Relaxed structures: C49-TiSi2 on Si(001), with segregated Se

The contact is strained to fit the semiconductor's face, in one or more orientations, and the learned potential PET-MAD chose the terminations. DFT then relaxed each cell, with the semiconductor's middle held.

A periodic cell with two interfaces (Se2Si102Ti20), relaxed in r2SCAN:
124
Lattice="7.6929 0 0 0 7.6929 0 -3.0774 -3.4775 36.6116" pbc="T T T"
Si 0 1.923 0.68
Si 3.846 1.923 0.68
Si 0 5.77 0.68
Si 3.846 5.77 0.68
Si 1.923 1.923 2.04
Si 5.77 1.923 2.04
Si 1.923 5.77 2.04
Si 5.77 5.77 2.04
Si 1.923 0 3.4
Si 5.77 0 3.4
Si 1.923 3.846 3.4
Si 5.77 3.846 3.4
Si 0 0 4.76
Si 3.846 0 4.76
Si 0 3.846 4.76
Si 3.846 3.846 4.76
Si 3.84 5.779 6.048
Si -0.007 1.92 6.141
Si 0.004 5.769 6.124
Si 3.846 1.912 6.184
Si 1.981 5.736 7.433
Si 5.712 5.849 7.404
Si 1.886 1.858 7.55
Si 5.797 1.938 7.563
Si 1.945 3.84 8.848
Si 5.655 3.977 8.777
Si 1.989 -0.119 8.878
Si 5.779 -0.029 8.921
Si -0.047 4.561 9.877
Si 0.025 -0.653 10.156
Si 3.889 -0.099 10.32
Si 3.809 3.776 10.301
Si 3.968 1.855 11.656
Se -0.508 3.38 11.821
Si 0.977 0.306 12.109
Si 2.617 4.967 12.097
Si 5.49 6.45 12.181
Ti 0.206 5.699 12.787
Ti 3.301 -0.428 12.883
Ti 6.35 1.104 12.858
Ti 1.724 2.626 12.889
Ti 4.813 4.102 12.87
Si 1.739 -1.228 14.822
Si -0.565 -0.46 14.816
Si 4.823 0.323 14.841
Si 0.195 1.846 14.845
Si 3.282 3.397 14.84
Si 6.355 4.923 14.841
Si 4.053 5.699 14.843
Si 2.509 1.096 14.86
Si 5.581 2.614 14.862
Si 0.973 4.157 14.861
Ti 5.595 -1.229 16.869
Ti 0.975 0.309 16.873
Ti 4.049 1.852 16.894
Ti -0.576 3.393 16.89
Ti 2.5 4.93 16.87
Si 3.282 -0.46 17.501
Si -1.331 1.081 17.501
Si 1.736 2.615 17.493
Si 4.811 4.163 17.493
Si 0.2 5.703 17.498
Si -0.561 -0.456 19.11
Si 2.506 1.08 19.099
Si 5.58 2.625 19.098
Si 0.966 4.158 19.088
Si 4.051 5.695 19.107
Ti 1.744 -1.232 19.721
Ti 4.82 0.312 19.702
Ti 0.196 1.854 19.709
Ti 3.266 3.394 19.731
Ti -1.331 4.926 19.733
Si 3.277 -0.444 21.74
Si -1.344 1.073 21.738
Si 1.741 2.618 21.741
Si 0.204 -2.001 21.786
Si 5.59 -1.218 21.761
Si 0.963 0.306 21.756
Si 4.051 1.858 21.759
Si -0.57 3.383 21.758
Si 4.821 4.159 21.759
Si 2.507 4.925 21.78
Ti 4.068 -1.967 23.718
Ti -0.574 -0.436 23.741
Ti 2.495 1.084 23.711
Ti 5.581 2.561 23.733
Ti 0.974 4.159 23.82
Si -1.435 4.91 24.427
Si 1.744 -1.236 24.495
Si 3.387 3.427 24.51
Se 0.262 1.838 24.784
Si 4.738 0.314 24.95
Si 4.664 -1.641 26.286
Si 4.581 2.233 26.307
Si 0.802 -2.198 26.454
Si 0.725 3.014 26.731
Si 2.765 -1.669 27.731
Si -1.139 -1.575 27.688
Si 2.716 2.289 27.76
Si -1.266 2.428 27.831
Si -1.125 0.391 29.048
Si 2.66 0.307 29.06
Si 2.753 4.186 29.177
Si -1.209 4.301 29.204
Si 4.618 0.359 30.428
Si 0.765 0.367 30.469
Si 0.776 4.216 30.486
Si 4.613 4.225 30.563
Si 0.769 -1.554 31.852
Si 4.615 -1.554 31.852
Si 0.769 2.292 31.852
Si 4.615 2.292 31.852
Si -1.154 -1.554 33.212
Si 2.692 -1.554 33.212
Si -1.154 2.292 33.212
Si 2.692 2.292 33.212
Si -1.154 0.369 34.572
Si 2.692 0.369 34.572
Si -1.154 4.215 34.572
Si 2.692 4.215 34.572
Si 0.769 0.369 35.932
Si 4.615 0.369 35.932
Si 0.769 4.215 35.932
Si 4.615 4.215 35.932
